Relaxed structures: P63/mmc Mg(0001) on P6/mmm YCo5(0001)

7 cells of Mg(0001) on 3 of YCo5(0001), with [1-540] along [1-100]; the film is strained by +2.5% and +2.5% in the plane and −1.1% along its normal. The learned potential PET-MAD placed the film on the substrate, for up to three pairs of terminations. DFT then relaxed up to 6 Å on each side of the interface, with the rest of the substrate held and the rest of the film rigid, and the same atoms of each slab alone.

The interface (Co45Mg35Y9), relaxed in r2SCAN+rVV10:
89
Lattice="0 8.5237 0 -7.3818 -4.2618 0 0 0 35.84" pbc="T T F"
Co -4.921 -2.841 6.946
Co -2.461 -1.421 6.946
Y -4.921 0 6.946
Y 0 0 6.946
Co -2.461 1.421 6.946
Co -4.921 2.841 6.946
Co 0 2.841 6.946
Y -2.461 4.262 6.946
Co 0 5.682 6.946
Co -6.152 -2.131 8.89
Co -3.691 -2.131 8.89
Co -2.461 0 8.89
Co -6.152 2.131 8.89
Co -3.691 2.131 8.89
Co -1.23 2.131 8.89
Co -4.921 4.262 8.89
Co 0 4.262 8.89
Co -1.23 6.393 8.89
Co -4.921 -2.841 10.834
Co -2.461 -1.421 10.834
Y -4.921 0 10.834
Y 0 0 10.834
Co -2.461 1.421 10.834
Co -4.921 2.841 10.834
Co 0 2.841 10.834
Y -2.461 4.262 10.834
Co 0 5.682 10.834
Co -6.154 -2.128 12.774
Co -3.694 -2.128 12.758
Co -2.461 0.003 12.752
Co -6.153 2.13 12.765
Co -3.704 2.131 12.78
Co -1.231 2.131 12.765
Co -4.924 4.252 12.774
Co -0.001 4.269 12.772
Co -1.22 6.394 12.768
Y -0.002 0.011 14.648
Co -2.482 -1.4 14.679
Y -4.926 -0.002 14.666
Co -7.318 1.423 14.733
Co -2.435 1.395 14.71
Co -0.02 2.864 14.734
Y -2.466 4.259 14.671
Co -4.915 5.67 14.715
Co -5.004 2.833 14.76
Co -2.484 -0.028 16.596
Co -3.65 6.41 16.638
Co -6.136 -2.116 16.651
Co -6.2 2.131 16.718
Co -3.694 2.103 16.681
Co -1.243 2.106 16.66
Co -4.896 4.275 16.682
Co -0.025 4.287 16.69
Co -1.259 6.396 16.681
Mg -7.352 4.256 17.895
Mg -2.463 4.25 17.922
Mg -4.972 0.022 17.96
Mg -4.764 -2.71 18.934
Mg -2.446 1.135 18.927
Mg -0.047 2.807 18.905
Mg -4.905 2.847 18.967
Mg -0.219 5.793 19.179
Mg -2.685 6.915 21.085
Mg -0.479 0.674 21.218
Mg -1.77 3.779 21.198
Mg -5.876 -0.925 21.332
Mg -3.882 1.401 21.455
Mg -4.81 4.447 21.502
Mg -4.464 -2.267 23.875
Mg -2.355 0.168 23.875
Mg -5.519 0.777 23.875
Mg -0.246 2.603 23.875
Mg -3.409 3.212 23.875
Mg -6.573 3.821 23.875
Mg -1.3 5.647 23.875
Mg -5.869 -1.055 26.46
Mg -0.596 0.771 26.46
Mg -3.76 1.38 26.46
Mg -6.923 1.989 26.46
Mg -1.651 3.816 26.46
Mg -4.814 4.424 26.46
Mg -2.705 6.86 26.46
Mg -4.463 -2.269 29.045
Mg -2.354 0.167 29.045
Mg -5.517 0.776 29.045
Mg -0.244 2.602 29.045
Mg -3.408 3.211 29.045
Mg -6.572 3.82 29.045
Mg -1.299 5.646 29.045

The strained slab of P63/mmc Mg(0001) alone (Mg35), relaxed in r2SCAN+rVV10:
35
Lattice="0 8.5237 0 -7.3818 -4.2618 0 0 0 24" pbc="T T F"
Mg -4.487 -2.274 6.811
Mg -2.379 0.161 6.812
Mg -5.542 0.77 6.811
Mg -0.27 2.597 6.812
Mg -3.433 3.205 6.811
Mg -6.597 3.814 6.811
Mg -1.324 5.641 6.811
Mg -5.896 -1.04 9.434
Mg -0.623 0.786 9.435
Mg -3.787 1.395 9.435
Mg -6.951 2.004 9.434
Mg -1.678 3.83 9.435
Mg -4.841 4.439 9.434
Mg -2.732 6.874 9.435
Mg -4.489 -2.268 11.986
Mg -2.381 0.167 11.986
Mg -5.544 0.776 11.986
Mg -0.271 2.603 11.986
Mg -3.435 3.211 11.986
Mg -6.599 3.82 11.986
Mg -1.326 5.647 11.986
Mg -5.894 -1.056 14.57
Mg -0.622 0.771 14.57
Mg -3.785 1.38 14.57
Mg -6.949 1.988 14.57
Mg -1.676 3.815 14.57
Mg -4.84 4.424 14.57
Mg -2.731 6.859 14.57
Mg -4.488 -2.269 17.156
Mg -2.379 0.166 17.156
Mg -5.543 0.775 17.156
Mg -0.27 2.601 17.156
Mg -3.434 3.21 17.156
Mg -6.597 3.819 17.156
Mg -1.325 5.645 17.156

The interface (Co45Mg35Y9), relaxed in r2SCAN+rVV10:
89
Lattice="0 8.5237 0 -7.3818 -4.2618 0 0 0 35.84" pbc="T T F"
Co -6.152 -2.131 6.724
Co -3.691 -2.131 6.724
Co -2.461 0 6.724
Co -6.152 2.131 6.724
Co -3.691 2.131 6.724
Co -1.23 2.131 6.724
Co -4.921 4.262 6.724
Co 0 4.262 6.724
Co -1.23 6.393 6.724
Co -4.921 -2.841 8.668
Co -2.461 -1.421 8.668
Y -4.921 0 8.668
Y 0 0 8.668
Co -2.461 1.421 8.668
Co -4.921 2.841 8.668
Co 0 2.841 8.668
Y -2.461 4.262 8.668
Co 0 5.682 8.668
Co -6.152 -2.131 10.612
Co -3.691 -2.131 10.612
Co -2.461 0 10.612
Co -6.152 2.131 10.612
Co -3.691 2.131 10.612
Co -1.23 2.131 10.612
Co -4.921 4.262 10.612
Co 0 4.262 10.612
Co -1.23 6.393 10.612
Y -4.924 -0.008 12.543
Co -7.345 1.434 12.543
Y -7.378 4.259 12.535
Y -2.465 4.264 12.542
Co -4.957 -2.829 12.575
Co -7.358 -1.484 12.566
Co -2.49 -1.342 12.562
Co -2.444 1.362 12.569
Co -4.928 2.842 12.558
Co -6.132 -2.134 14.548
Co -6.125 2.124 14.467
Co -0.028 4.234 14.486
Co -1.26 6.436 14.494
Co -2.431 0.018 14.564
Co -3.691 2.087 14.58
Co -1.269 2.154 14.583
Co -4.941 4.256 14.561
Co -3.689 6.375 14.565
Y -7.309 -4.146 16.211
Y -4.899 -0.126 16.217
Y -2.588 4.267 16.214
Co -7.369 1.425 16.278
Co -5.067 2.649 16.5
Co -0.099 3.062 16.527
Co -2.307 7.135 16.515
Co -2.462 1.372 16.629
Co -4.909 5.671 16.563
Mg -6.248 -1.757 18.801
Mg -7.365 1.345 18.813
Mg -5.215 3.911 18.799
Mg -3.267 6.246 18.807
Mg -1.365 0.023 18.943
Mg -4.152 1.104 18.943
Mg -1.822 2.976 18.928
Mg -6.717 -3.478 21.393
Mg -4.553 -1.02 21.396
Mg -3.499 4.393 21.395
Mg -2.461 1.389 21.528
Mg -5.663 2.039 21.465
Mg -0.309 3.828 21.473
Mg -1.426 6.813 21.467
Mg -6.315 -1.672 23.999
Mg -1.043 0.155 23.999
Mg -4.206 0.764 23.999
Mg -7.37 1.373 23.999
Mg -2.097 3.199 23.999
Mg -5.261 3.808 23.999
Mg -3.152 6.243 23.999
Mg -6.666 -3.503 26.584
Mg -4.557 -1.068 26.584
Mg -2.448 1.367 26.584
Mg -5.611 1.976 26.584
Mg -0.339 3.803 26.584
Mg -3.502 4.411 26.584
Mg -1.393 6.847 26.584
Mg -6.314 -1.673 29.169
Mg -1.042 0.154 29.169
Mg -4.205 0.762 29.169
Mg -7.369 1.371 29.169
Mg -2.096 3.198 29.169
Mg -5.26 3.807 29.169
Mg -3.151 6.242 29.169
